Relaxed surfaces of Zr3B3N (R3m)

Miller indices refer to the conventional cell with roughly a = 3.2 Å, c = 55.8 Å. A slab's termination, or an adsorbate's site, needn't be the most stable one. Unless it was free, the lattice is the bulk crystal's, which may come from another functional.

A (0001) slab (6 B, 2 N and 6 Zr atoms, net moment 1.8 μB), relaxed in r2SCAN with the first 6 atoms held:
14
Lattice="3.1947 0 0 -1.5973 2.7667 0 0 0 30.9501" pbc="T T F"
B 1.597 0.922 12.767
B 0 1.844 12.771
Zr 0 0 14.542
B 1.597 0.922 16.287
B 0 1.844 16.32
Zr 0 0 18.041
Zr 0 0 7.545
B 1.597 0.922 9.225
B 0 1.844 9.224
Zr 0 0 10.995
N 1.597 0.922 19.49
Zr 0 1.844 20.818
N 0 0 22.091
Zr 1.597 0.922 23.424
